Relaxed structures from a DFT study of the hcp Ru(0001) / 7 S atoms per nm² / hcp Ru(0001) junction

They can include metastable forms and reference structures, such as a clean host or a free molecule. Learned potentials proposed many of the starting structures, and made any amorphous part.

The stack (Ru86S4), relaxed in r2SCAN under constraints:
90
Lattice="8.1127 0 0 -4.0563 7.0258 0 0 0 33" pbc="T T F"
Ru 0 1.561 6.5
Ru 2.704 1.561 6.5
Ru 5.408 1.561 6.5
Ru -1.352 3.903 6.5
Ru 1.352 3.903 6.5
Ru 4.056 3.903 6.5
Ru -2.704 6.245 6.5
Ru 0 6.245 6.5
Ru 2.704 6.245 6.5
Ru 0 0 8.631
Ru 2.704 0 8.631
Ru 5.408 0 8.631
Ru -1.352 2.342 8.631
Ru 1.352 2.342 8.631
Ru 4.056 2.342 8.631
Ru -2.704 4.684 8.631
Ru 0 4.684 8.631
Ru 2.704 4.684 8.631
Ru 0.006 1.562 10.743
Ru 2.704 1.56 10.743
Ru 5.402 1.562 10.743
Ru 1.354 3.899 10.744
Ru 4.055 3.899 10.744
Ru -2.7 6.248 10.744
Ru -0.004 6.249 10.743
Ru -1.352 3.904 10.757
Ru 2.704 6.244 10.782
Ru 0.006 0.003 12.882
Ru 2.704 0.004 12.904
Ru 5.403 0.004 12.883
Ru 1.357 2.341 12.899
Ru 4.052 2.341 12.9
Ru 6.761 2.31 12.887
Ru 0.025 4.699 12.892
Ru 2.705 4.679 12.884
Ru 5.385 4.699 12.894
S -1.346 3.884 14.639
Ru 0.025 1.518 15.026
Ru 5.384 1.518 15.027
Ru 2.704 1.562 15.031
Ru 1.404 3.905 15.03
Ru 4.004 3.906 15.033
Ru 2.704 6.249 15.025
Ru -2.732 6.289 15.034
Ru 0.028 6.289 15.033
Ru 5.424 0.004 17.219
Ru 8.096 0.004 17.219
Ru 2.704 0.111 17.191
Ru 1.441 2.294 17.192
Ru 3.966 2.294 17.192
Ru 2.701 4.703 17.22
S 0.328 4.898 17.448
S 5.07 4.897 17.437
S 6.758 1.986 17.483
Ru 0.006 1.566 19.399
Ru 2.703 1.566 19.387
Ru 5.4 1.567 19.399
Ru 1.35 3.903 19.393
Ru 4.058 3.904 19.392
Ru 2.704 6.248 19.41
Ru -2.7 6.25 19.394
Ru -0.006 6.252 19.395
Ru -1.353 3.904 19.469
Ru 2.703 0.015 21.535
Ru 5.414 0.001 21.542
Ru 8.106 0.001 21.541
Ru 1.36 2.344 21.535
Ru 4.047 2.344 21.535
Ru -1.353 2.356 21.538
Ru -2.697 4.684 21.535
Ru -0.008 4.684 21.536
Ru 2.704 4.695 21.539
Ru 0 1.566 23.653
Ru 2.704 1.566 23.653
Ru 5.408 1.566 23.653
Ru -1.353 3.908 23.653
Ru 1.352 3.908 23.653
Ru 4.056 3.908 23.653
Ru -2.705 6.25 23.653
Ru 0 6.25 23.653
Ru 2.704 6.25 23.653
Ru 0 0.005 25.784
Ru 2.704 0.005 25.784
Ru 5.408 0.005 25.784
Ru -1.353 2.347 25.784
Ru 1.352 2.347 25.784
Ru 4.056 2.347 25.784
Ru -2.705 4.689 25.784
Ru 0 4.689 25.784
Ru 2.704 4.689 25.784

The stack (Ru87S4), relaxed in r2SCAN under constraints:
91
Lattice="8.1127 0 0 -4.0563 7.0258 0 0 0 33" pbc="T T F"
Ru 0 1.561 6.5
Ru 2.704 1.561 6.5
Ru 5.408 1.561 6.5
Ru -1.352 3.903 6.5
Ru 1.352 3.903 6.5
Ru 4.056 3.903 6.5
Ru -2.704 6.245 6.5
Ru 0 6.245 6.5
Ru 2.704 6.245 6.5
Ru 0 0 8.631
Ru 2.704 0 8.631
Ru 5.408 0 8.631
Ru -1.352 2.342 8.631
Ru 1.352 2.342 8.631
Ru 4.056 2.342 8.631
Ru -2.704 4.684 8.631
Ru 0 4.684 8.631
Ru 2.704 4.684 8.631
Ru 0.018 1.553 10.741
Ru 2.704 1.565 10.743
Ru 5.391 1.553 10.741
Ru -1.352 3.906 10.746
Ru 1.353 3.902 10.75
Ru 4.055 3.902 10.75
Ru 2.704 6.24 10.779
Ru -2.697 6.252 10.751
Ru -0.007 6.251 10.752
Ru 6.761 2.257 12.843
Ru 2.705 0.015 12.925
Ru 1.368 2.349 12.915
Ru 4.041 2.349 12.914
Ru 0.036 4.707 12.902
Ru 2.704 4.68 12.911
Ru 5.371 4.708 12.9
Ru -4.047 7.024 12.901
Ru 1.343 7.024 12.901
S -1.357 3.791 14.439
Ru 0.027 1.527 15.02
Ru 5.383 1.527 15.019
Ru 2.705 1.589 15.047
Ru 1.381 3.918 15.071
Ru 4.028 3.918 15.07
Ru -2.717 6.313 15.059
Ru 0.014 6.313 15.059
Ru 2.705 6.274 15.059
Ru -1.348 4.333 16.583
Ru 2.705 0.13 17.223
Ru 1.446 2.319 17.236
Ru 3.964 2.319 17.236
Ru 2.706 4.712 17.25
Ru -0.007 0.073 17.255
Ru 5.418 0.074 17.255
S 6.763 2.074 17.682
S 0.455 5.039 17.71
S 4.959 5.038 17.71
Ru 0.023 1.632 19.489
Ru 2.706 1.624 19.459
Ru 5.389 1.632 19.489
Ru 1.373 3.948 19.493
Ru 4.04 3.948 19.492
Ru -1.35 3.994 19.54
Ru 2.706 6.322 19.502
Ru -2.703 6.358 19.516
Ru 0.003 6.358 19.516
Ru -0.011 0.072 21.644
Ru 2.706 0.089 21.65
Ru 5.423 0.073 21.644
Ru -1.35 2.431 21.632
Ru 1.363 2.409 21.644
Ru 4.05 2.409 21.644
Ru -2.694 4.754 21.637
Ru -0.006 4.754 21.637
Ru 2.706 4.768 21.641
Ru 0.002 1.637 23.755
Ru 2.706 1.637 23.755
Ru 5.411 1.637 23.755
Ru -1.35 3.979 23.755
Ru 1.354 3.979 23.755
Ru 4.058 3.979 23.755
Ru -2.702 6.321 23.755
Ru 0.002 6.321 23.755
Ru 2.706 6.321 23.755
Ru 0.002 0.076 25.886
Ru 2.706 0.076 25.886
Ru 5.411 0.076 25.886
Ru -1.35 2.418 25.886
Ru 1.354 2.418 25.886
Ru 4.058 2.418 25.886
Ru -2.702 4.76 25.886
Ru 0.002 4.76 25.886
Ru 2.706 4.76 25.886

The stack (Ru87S4), relaxed in r2SCAN under constraints:
91
Lattice="8.1127 0 0 -4.0563 7.0258 0 0 0 33" pbc="T T F"
Ru 0 1.561 6.5
Ru 2.704 1.561 6.5
Ru 5.408 1.561 6.5
Ru -1.352 3.903 6.5
Ru 1.352 3.903 6.5
Ru 4.056 3.903 6.5
Ru -2.704 6.245 6.5
Ru 0 6.245 6.5
Ru 2.704 6.245 6.5
Ru 0 0 8.631
Ru 2.704 0 8.631
Ru 5.408 0 8.631
Ru -1.352 2.342 8.631
Ru 1.352 2.342 8.631
Ru 4.056 2.342 8.631
Ru -2.704 4.684 8.631
Ru 0 4.684 8.631
Ru 2.704 4.684 8.631
Ru 2.702 1.56 10.742
Ru -1.353 3.903 10.746
Ru 1.368 3.894 10.741
Ru -0.002 6.264 10.742
Ru 0.004 1.562 10.75
Ru 5.4 1.564 10.751
Ru 4.053 3.895 10.751
Ru -2.701 6.248 10.75
Ru 2.709 6.248 10.779
Ru 0.006 0.004 12.912
Ru 2.692 0.012 12.916
Ru 5.407 0.01 12.902
Ru 1.356 2.326 12.915
Ru 4.045 2.335 12.924
Ru 6.759 2.296 12.898
Ru 0.074 4.727 12.85
Ru 2.712 4.677 12.902
Ru 5.367 4.706 12.897
S -1.267 3.953 14.43
Ru 2.684 1.549 15.048
Ru 1.401 3.899 15.024
Ru 0.02 6.287 15.025
Ru 0.004 1.532 15.071
Ru 5.36 1.517 15.06
Ru 3.993 3.884 15.061
Ru 2.685 6.234 15.059
Ru -2.727 6.263 15.071
Ru -1.704 3.699 16.58
Ru 2.684 0.099 17.236
Ru 1.426 2.277 17.237
Ru 3.953 2.283 17.223
Ru 2.647 4.659 17.256
Ru 1.303 6.991 17.256
Ru 4.038 7.016 17.25
S 6.693 1.786 17.715
S 0.253 4.832 17.671
S 4.891 4.904 17.712
Ru -0.021 1.528 19.496
Ru 2.657 1.534 19.46
Ru 5.32 1.509 19.515
Ru -1.423 3.862 19.542
Ru 1.308 3.855 19.485
Ru 3.966 3.854 19.514
Ru -2.743 6.244 19.495
Ru -0.065 6.232 19.486
Ru 2.645 6.211 19.502
Ru 1.309 2.308 21.644
Ru 6.705 2.32 21.638
Ru -0.068 4.645 21.632
Ru 5.361 4.648 21.638
Ru 2.645 4.665 21.644
Ru -1.405 7.008 21.644
Ru 1.306 6.985 21.645
Ru 3.992 6.99 21.642
Ru 3.989 2.305 21.65
Ru -0.056 1.53 23.756
Ru 2.648 1.53 23.756
Ru 5.352 1.53 23.756
Ru -1.408 3.872 23.756
Ru 1.296 3.872 23.756
Ru 4 3.872 23.756
Ru -2.76 6.214 23.756
Ru -0.056 6.214 23.756
Ru 2.648 6.214 23.756
Ru 1.296 2.311 25.887
Ru 4 2.311 25.887
Ru 6.705 2.311 25.887
Ru -0.056 4.653 25.887
Ru 2.648 4.653 25.887
Ru 5.352 4.653 25.887
Ru -1.408 6.995 25.887
Ru 1.296 6.995 25.887
Ru 4 6.995 25.887

The stack (Ru86S4), relaxed in r2SCAN under constraints:
90
Lattice="8.1127 0 0 -4.0563 7.0258 0 0 0 33" pbc="T T F"
Ru 0 1.561 6.5
Ru 2.704 1.561 6.5
Ru 5.408 1.561 6.5
Ru -1.352 3.903 6.5
Ru 1.352 3.903 6.5
Ru 4.056 3.903 6.5
Ru -2.704 6.245 6.5
Ru 0 6.245 6.5
Ru 2.704 6.245 6.5
Ru 0 0 8.631
Ru 2.704 0 8.631
Ru 5.408 0 8.631
Ru -1.352 2.342 8.631
Ru 1.352 2.342 8.631
Ru 4.056 2.342 8.631
Ru -2.704 4.684 8.631
Ru 0 4.684 8.631
Ru 2.704 4.684 8.631
Ru -0.001 1.559 10.744
Ru 5.409 1.559 10.744
Ru -1.352 3.904 10.743
Ru 1.354 3.906 10.744
Ru 4.055 3.906 10.744
Ru -2.707 6.246 10.744
Ru 0.003 6.246 10.744
Ru 2.704 1.562 10.771
Ru 2.704 6.246 10.781
Ru 0.022 0.013 12.914
Ru 5.386 0.013 12.914
Ru 1.35 2.345 12.877
Ru 4.059 2.345 12.877
Ru 6.761 2.321 12.869
Ru 0.018 4.696 12.868
Ru 2.704 4.66 12.915
Ru 5.391 4.696 12.868
Ru -1.352 7.024 12.878
S -1.352 3.902 14.632
Ru 0.037 1.475 15.034
Ru 5.371 1.475 15.034
Ru 2.704 1.561 15.046
Ru 1.447 3.915 15.034
Ru 3.962 3.915 15.034
Ru 2.704 6.247 15.046
Ru -2.762 6.319 15.034
Ru 0.058 6.319 15.034
Ru 6.761 0.678 17.245
Ru 1.441 5.516 17.247
Ru 3.968 5.516 17.246
Ru 1.362 0.788 17.252
Ru 4.047 0.788 17.252
Ru 2.705 3.112 17.252
S 0.329 2.935 17.508
S 5.082 2.933 17.507
S -1.351 5.849 17.505
Ru -0.005 1.559 19.428
Ru 2.704 1.564 19.441
Ru 5.414 1.558 19.428
Ru 1.353 3.911 19.429
Ru 4.056 3.911 19.428
Ru -2.71 6.244 19.428
Ru 0.006 6.244 19.429
Ru 2.705 6.246 19.42
Ru -1.352 3.904 19.493
Ru 1.359 0.785 21.573
Ru 4.049 0.786 21.574
Ru 6.76 0.769 21.57
Ru -0.008 3.128 21.569
Ru 2.704 3.116 21.573
Ru 5.416 3.128 21.569
Ru -1.352 5.456 21.568
Ru 1.361 5.471 21.57
Ru 4.047 5.471 21.57
Ru 0 1.562 23.688
Ru 2.704 1.562 23.688
Ru 5.408 1.562 23.688
Ru -1.353 3.904 23.688
Ru 1.352 3.904 23.688
Ru 4.056 3.904 23.688
Ru -2.705 6.246 23.688
Ru 0 6.246 23.688
Ru 2.704 6.246 23.688
Ru 1.352 0.782 25.819
Ru 4.056 0.782 25.819
Ru 6.76 0.782 25.819
Ru 0 3.124 25.819
Ru 2.704 3.124 25.819
Ru 5.408 3.124 25.819
Ru -1.353 5.466 25.819
Ru 1.352 5.466 25.819
Ru 4.056 5.466 25.819

The stack (Ru87S4), relaxed in r2SCAN under constraints:
91
Lattice="8.1127 0 0 -4.0563 7.0258 0 0 0 33" pbc="T T F"
Ru 0 1.561 6.5
Ru 2.704 1.561 6.5
Ru 5.408 1.561 6.5
Ru -1.352 3.903 6.5
Ru 1.352 3.903 6.5
Ru 4.056 3.903 6.5
Ru -2.704 6.245 6.5
Ru 0 6.245 6.5
Ru 2.704 6.245 6.5
Ru 0 0 8.631
Ru 2.704 0 8.631
Ru 5.408 0 8.631
Ru -1.352 2.342 8.631
Ru 1.352 2.342 8.631
Ru 4.056 2.342 8.631
Ru -2.704 4.684 8.631
Ru 0 4.684 8.631
Ru 2.704 4.684 8.631
Ru -1.352 3.905 10.733
Ru 1.36 3.899 10.746
Ru 4.048 3.899 10.746
Ru -2.709 6.253 10.743
Ru 0.005 6.253 10.743
Ru -0.002 1.56 10.757
Ru 2.704 1.56 10.778
Ru 5.41 1.56 10.757
Ru 2.704 6.245 10.777
Ru 0.056 4.713 12.848
Ru 5.351 4.713 12.848
Ru 0.018 0.017 12.929
Ru 2.704 0.003 12.884
Ru 5.39 0.017 12.929
Ru 1.353 2.336 12.894
Ru 4.055 2.335 12.894
Ru 6.76 2.316 12.887
Ru 2.704 4.646 12.938
S -1.353 3.981 14.432
Ru -2.776 6.303 15.029
Ru 0.072 6.302 15.029
Ru 0.028 1.463 15.069
Ru 2.704 1.527 15.074
Ru 5.38 1.463 15.069
Ru 1.446 3.897 15.065
Ru 3.962 3.897 15.064
Ru 2.704 6.226 15.054
Ru -1.351 3.555 16.621
Ru 6.761 0.646 17.291
Ru 1.36 0.706 17.287
Ru 4.049 0.707 17.287
Ru 2.704 3.083 17.287
Ru 1.441 5.474 17.284
Ru 3.968 5.474 17.283
S 0.439 2.777 17.729
S 4.97 2.777 17.728
S -1.352 5.758 17.695
Ru -0.002 1.452 19.538
Ru 2.704 1.485 19.529
Ru 5.411 1.452 19.538
Ru 1.369 3.856 19.52
Ru 4.04 3.856 19.52
Ru -2.724 6.168 19.514
Ru 0.021 6.168 19.514
Ru 2.704 6.178 19.486
Ru -1.352 3.816 19.577
Ru 1.364 0.708 21.668
Ru 4.044 0.708 21.668
Ru 6.761 0.689 21.676
Ru 2.704 3.038 21.667
Ru -0.006 3.05 21.665
Ru 5.415 3.05 21.665
Ru -1.352 5.378 21.66
Ru 1.362 5.397 21.671
Ru 4.047 5.397 21.671
Ru 0 1.485 23.784
Ru 2.704 1.485 23.784
Ru 5.408 1.485 23.784
Ru -1.352 3.827 23.784
Ru 1.352 3.827 23.784
Ru 4.056 3.827 23.784
Ru -2.704 6.169 23.784
Ru 0 6.169 23.784
Ru 2.704 6.169 23.784
Ru 1.352 0.705 25.915
Ru 4.056 0.705 25.915
Ru 6.76 0.705 25.915
Ru 0 3.047 25.915
Ru 2.704 3.047 25.915
Ru 5.408 3.047 25.915
Ru -1.352 5.389 25.915
Ru 1.352 5.389 25.915
Ru 4.056 5.389 25.915

The stack (Ru86S4), relaxed in r2SCAN under constraints:
90
Lattice="8.1127 0 0 -4.0563 7.0258 0 0 0 33" pbc="T T F"
Ru 0 1.561 6.5
Ru 2.704 1.561 6.5
Ru 5.408 1.561 6.5
Ru -1.352 3.903 6.5
Ru 1.352 3.903 6.5
Ru 4.056 3.903 6.5
Ru -2.704 6.245 6.5
Ru 0 6.245 6.5
Ru 2.704 6.245 6.5
Ru 0 0 8.631
Ru 2.704 0 8.631
Ru 5.408 0 8.631
Ru -1.352 2.342 8.631
Ru 1.352 2.342 8.631
Ru 4.056 2.342 8.631
Ru -2.704 4.684 8.631
Ru 0 4.684 8.631
Ru 2.704 4.684 8.631
Ru 0.013 1.559 10.737
Ru 2.704 1.572 10.75
Ru 5.394 1.559 10.737
Ru -1.353 3.908 10.739
Ru 1.355 3.904 10.755
Ru 4.053 3.904 10.755
Ru -2.703 6.249 10.758
Ru -0.002 6.249 10.758
Ru 2.704 6.239 10.769
Ru 0.008 0.009 12.886
Ru 2.703 0.025 12.897
Ru 5.398 0.009 12.887
Ru 1.365 2.349 12.898
Ru 4.041 2.349 12.899
Ru 6.759 2.277 12.858
Ru 0.04 4.704 12.899
Ru 2.703 4.671 12.933
Ru 5.367 4.703 12.899
S -1.352 3.835 14.456
Ru 0.015 1.522 15.021
Ru 5.389 1.523 15.023
Ru 2.702 1.597 15.046
Ru -2.711 6.328 15.024
Ru 0.002 6.328 15.025
Ru 2.702 6.282 14.988
Ru 1.398 3.959 15.128
Ru 4.007 3.959 15.13
Ru -1.357 4.45 16.609
Ru 2.7 0.065 17.191
Ru 1.439 2.271 17.209
Ru 3.962 2.27 17.209
Ru -4.038 7.022 17.214
Ru 1.326 7.02 17.215
S 0.87 4.772 17.254
S 4.53 4.775 17.255
S 6.755 1.967 17.458
Ru 1.344 3.947 19.347
Ru 4.055 3.947 19.346
Ru 0 1.594 19.371
Ru 2.7 1.582 19.358
Ru 5.399 1.594 19.371
Ru -1.357 3.976 19.41
Ru -2.707 6.261 19.405
Ru -0.007 6.261 19.405
Ru 2.7 6.263 19.398
Ru 2.699 0.022 21.496
Ru 5.408 0.014 21.5
Ru 8.103 0.014 21.5
Ru -1.357 2.368 21.496
Ru 1.358 2.355 21.51
Ru 4.039 2.355 21.51
Ru -2.71 4.693 21.493
Ru -0.005 4.693 21.494
Ru 2.699 4.697 21.478
Ru -0.006 1.578 23.615
Ru 2.698 1.578 23.615
Ru 5.403 1.578 23.615
Ru -1.358 3.92 23.615
Ru 1.346 3.92 23.615
Ru 4.05 3.92 23.615
Ru -2.71 6.262 23.615
Ru -0.006 6.262 23.615
Ru 2.698 6.262 23.615
Ru -0.006 0.017 25.746
Ru 2.698 0.017 25.746
Ru 5.403 0.017 25.746
Ru -1.358 2.359 25.746
Ru 1.346 2.359 25.746
Ru 4.05 2.359 25.746
Ru -2.71 4.701 25.746
Ru -0.006 4.701 25.746
Ru 2.698 4.701 25.746

The stack (Ru86S4), relaxed in r2SCAN under constraints:
90
Lattice="8.1127 0 0 -4.0563 7.0258 0 0 0 33" pbc="T T F"
Ru 0 1.561 6.5
Ru 2.704 1.561 6.5
Ru 5.408 1.561 6.5
Ru -1.352 3.903 6.5
Ru 1.352 3.903 6.5
Ru 4.056 3.903 6.5
Ru -2.704 6.245 6.5
Ru 0 6.245 6.5
Ru 2.704 6.245 6.5
Ru 0 0 8.631
Ru 2.704 0 8.631
Ru 5.408 0 8.631
Ru -1.352 2.342 8.631
Ru 1.352 2.342 8.631
Ru 4.056 2.342 8.631
Ru -2.704 4.684 8.631
Ru 0 4.684 8.631
Ru 2.704 4.684 8.631
Ru 1.357 3.901 10.75
Ru 2.709 6.244 10.748
Ru 0.006 1.554 10.753
Ru 2.705 1.558 10.764
Ru 5.407 1.561 10.762
Ru -1.356 3.908 10.754
Ru 4.056 3.906 10.761
Ru -2.707 6.245 10.76
Ru -0.001 6.244 10.751
Ru -1.332 2.352 12.869
Ru 1.348 2.356 12.897
Ru 4.053 2.357 12.907
Ru 0.003 4.67 12.878
Ru 2.693 4.684 12.899
Ru 5.407 4.684 12.91
Ru -1.363 7.015 12.905
Ru 1.36 7.013 12.895
Ru 4.054 7.024 12.918
Ru 2.759 1.523 14.931
Ru 5.383 1.546 14.931
Ru -0.008 1.578 14.957
Ru -1.348 3.898 15.012
Ru 4.035 3.909 15.039
Ru -2.722 6.295 15.038
Ru -0.004 6.279 14.958
Ru 2.704 6.293 15.035
Ru 1.327 3.909 15.066
S 6.373 0.077 17.227
Ru 4.146 0.697 17.223
Ru 6.725 2.347 17.218
S 3.976 2.94 17.218
Ru -2.672 4.659 17.214
Ru 2.697 4.784 17.218
Ru -0.101 4.856 17.214
S -2.052 6.894 17.225
S 0.842 2.817 17.263
Ru -1.35 3.901 19.432
Ru 1.328 3.915 19.375
Ru 4.039 3.908 19.399
Ru -2.716 6.292 19.401
Ru 2.702 6.286 19.408
Ru 2.76 1.527 19.517
Ru 5.389 1.549 19.516
Ru -0.012 1.582 19.489
Ru -0.004 6.275 19.491
Ru 0 0 21.531
Ru 4.055 2.358 21.549
Ru -2.702 4.682 21.544
Ru -1.333 2.351 21.581
Ru 1.354 2.353 21.556
Ru 0.003 4.675 21.572
Ru 2.697 4.683 21.555
Ru -1.363 7.021 21.552
Ru 1.36 7.015 21.56
Ru 0.004 1.557 23.675
Ru 2.708 1.557 23.675
Ru 5.412 1.557 23.675
Ru -1.349 3.899 23.675
Ru 1.356 3.899 23.675
Ru 4.06 3.899 23.675
Ru -2.701 6.241 23.675
Ru 0.004 6.241 23.675
Ru 2.708 6.241 23.675
Ru -1.349 2.338 25.806
Ru 1.356 2.338 25.806
Ru 4.06 2.338 25.806
Ru -2.701 4.68 25.806
Ru 0.004 4.68 25.806
Ru 2.708 4.68 25.806
Ru -4.053 7.022 25.806
Ru -1.349 7.022 25.806
Ru 1.356 7.022 25.806

The stack (Ru86S4), relaxed in r2SCAN under constraints:
90
Lattice="8.1127 0 0 -4.0563 7.0258 0 0 0 33" pbc="T T F"
Ru 0 1.561 6.5
Ru 2.704 1.561 6.5
Ru 5.408 1.561 6.5
Ru -1.352 3.903 6.5
Ru 1.352 3.903 6.5
Ru 4.056 3.903 6.5
Ru -2.704 6.245 6.5
Ru 0 6.245 6.5
Ru 2.704 6.245 6.5
Ru 0 0 8.631
Ru 2.704 0 8.631
Ru 5.408 0 8.631
Ru -1.352 2.342 8.631
Ru 1.352 2.342 8.631
Ru 4.056 2.342 8.631
Ru -2.704 4.684 8.631
Ru 0 4.684 8.631
Ru 2.704 4.684 8.631
Ru -1.352 3.908 10.741
Ru 1.362 3.893 10.741
Ru 4.046 3.893 10.741
Ru -2.708 6.244 10.75
Ru 0.004 6.244 10.75
Ru -0.004 1.563 10.758
Ru 2.704 1.554 10.764
Ru 5.413 1.563 10.758
Ru 2.704 6.238 10.769
Ru 0.003 0.007 12.904
Ru 2.704 0.014 12.893
Ru 5.405 0.007 12.904
Ru -1.352 2.345 12.896
Ru 1.356 2.334 12.874
Ru 4.052 2.334 12.874
Ru 2.704 4.64 12.912
Ru 0.07 4.696 12.868
Ru 5.337 4.696 12.868
S -1.353 4.07 14.502
Ru 0.018 1.447 15.033
Ru 5.389 1.447 15.034
Ru 2.704 1.474 15.022
Ru 2.704 6.186 15.05
Ru -2.766 6.303 15.007
Ru 0.062 6.303 15.008
Ru 1.415 3.852 15.129
Ru 3.992 3.852 15.128
Ru -1.351 3.307 16.634
Ru 1.335 0.754 17.247
Ru 4.073 0.756 17.247
S 0.887 3.005 17.249
S 4.522 3.007 17.248
Ru 1.438 5.507 17.242
Ru 3.969 5.506 17.242
Ru 6.76 0.694 17.254
S -1.351 5.768 17.543
Ru -0.004 1.517 19.427
Ru 2.704 1.514 19.426
Ru 5.412 1.518 19.427
Ru -1.353 3.802 19.431
Ru 1.348 3.825 19.364
Ru 4.059 3.825 19.364
Ru -2.716 6.184 19.407
Ru 0.011 6.184 19.407
Ru 2.704 6.188 19.383
Ru 1.355 0.738 21.529
Ru 4.052 0.738 21.529
Ru 6.76 0.726 21.521
Ru 0 3.082 21.517
Ru 2.704 3.079 21.505
Ru 5.408 3.082 21.517
Ru -1.353 5.408 21.524
Ru 1.366 5.419 21.536
Ru 4.041 5.419 21.536
Ru -0.001 1.515 23.644
Ru 2.704 1.515 23.644
Ru 5.408 1.515 23.644
Ru -1.353 3.857 23.644
Ru 1.352 3.857 23.644
Ru 4.056 3.857 23.644
Ru -2.705 6.198 23.644
Ru -0.001 6.198 23.644
Ru 2.704 6.198 23.644
Ru 1.352 0.734 25.775
Ru 4.056 0.734 25.775
Ru 6.76 0.734 25.775
Ru -0.001 3.076 25.775
Ru 2.704 3.076 25.775
Ru 5.408 3.076 25.775
Ru -1.353 5.418 25.775
Ru 1.352 5.418 25.775
Ru 4.056 5.418 25.775

The stack (Ru87S4), relaxed in r2SCAN under constraints:
91
Lattice="8.1127 0 0 -4.0563 7.0258 0 0 0 33" pbc="T T F"
Ru 0 1.561 6.5
Ru 2.704 1.561 6.5
Ru 5.408 1.561 6.5
Ru -1.352 3.903 6.5
Ru 1.352 3.903 6.5
Ru 4.056 3.903 6.5
Ru -2.704 6.245 6.5
Ru 0 6.245 6.5
Ru 2.704 6.245 6.5
Ru 0 0 8.631
Ru 2.704 0 8.631
Ru 5.408 0 8.631
Ru -1.352 2.342 8.631
Ru 1.352 2.342 8.631
Ru 4.056 2.342 8.631
Ru -2.704 4.684 8.631
Ru 0 4.684 8.631
Ru 2.704 4.684 8.631
Ru 5.403 1.563 10.746
Ru 4.049 3.9 10.741
Ru 2.707 6.245 10.737
Ru -2.704 6.262 10.74
Ru 0.006 1.57 10.757
Ru 2.703 1.561 10.76
Ru -1.353 3.905 10.762
Ru 1.353 3.894 10.754
Ru -0.013 6.245 10.75
Ru 2.697 0.011 12.909
Ru 8.111 0.001 12.895
Ru 1.361 2.341 12.937
Ru 6.751 2.311 12.892
Ru 4.049 2.351 12.894
Ru 0.037 4.703 12.895
Ru 2.722 4.691 12.879
Ru 5.359 4.728 12.87
Ru 1.354 7 12.875
S -1.43 3.983 14.542
Ru 5.321 1.436 14.971
Ru 0.044 1.542 15.048
Ru 1.446 3.884 15.026
Ru 2.706 6.205 15.048
Ru 2.727 1.6 15.097
Ru 4.041 3.929 15.055
Ru -2.758 6.325 15.071
Ru -0.012 6.277 15.052
S 6.507 1.834 16.849
S -0.179 5.289 17.178
Ru 2.592 0.059 17.298
S 2.118 2.305 17.265
Ru 4.334 2.453 17.329
Ru 0.096 3.127 17.346
Ru 2.798 4.688 17.305
Ru -2.709 4.787 17.348
Ru 1.409 6.937 17.338
Ru 4.051 6.978 17.302
Ru 2.749 1.608 19.467
Ru 5.466 1.556 19.534
Ru 4.111 3.928 19.513
Ru 0.003 6.243 19.472
Ru 2.733 6.241 19.5
Ru -2.697 6.279 19.503
Ru 0.024 1.599 19.579
Ru -1.294 3.896 19.559
Ru 1.362 3.899 19.591
Ru 2.726 0.016 21.626
Ru 5.436 0.003 21.637
Ru 1.394 2.348 21.632
Ru -1.328 2.354 21.63
Ru 4.097 2.36 21.626
Ru 0.029 4.709 21.628
Ru 0.029 0.004 21.659
Ru -2.684 4.71 21.656
Ru 2.745 4.704 21.663
Ru 0.03 1.575 23.761
Ru 2.734 1.575 23.761
Ru 5.439 1.575 23.761
Ru -1.322 3.917 23.761
Ru 1.382 3.917 23.761
Ru 4.087 3.917 23.761
Ru -2.674 6.258 23.761
Ru 0.03 6.258 23.761
Ru 2.734 6.258 23.761
Ru 0.03 0.013 25.892
Ru 2.734 0.013 25.892
Ru 5.439 0.013 25.892
Ru -1.322 2.355 25.892
Ru 1.382 2.355 25.892
Ru 4.087 2.355 25.892
Ru -2.674 4.697 25.892
Ru 0.03 4.697 25.892
Ru 2.734 4.697 25.892
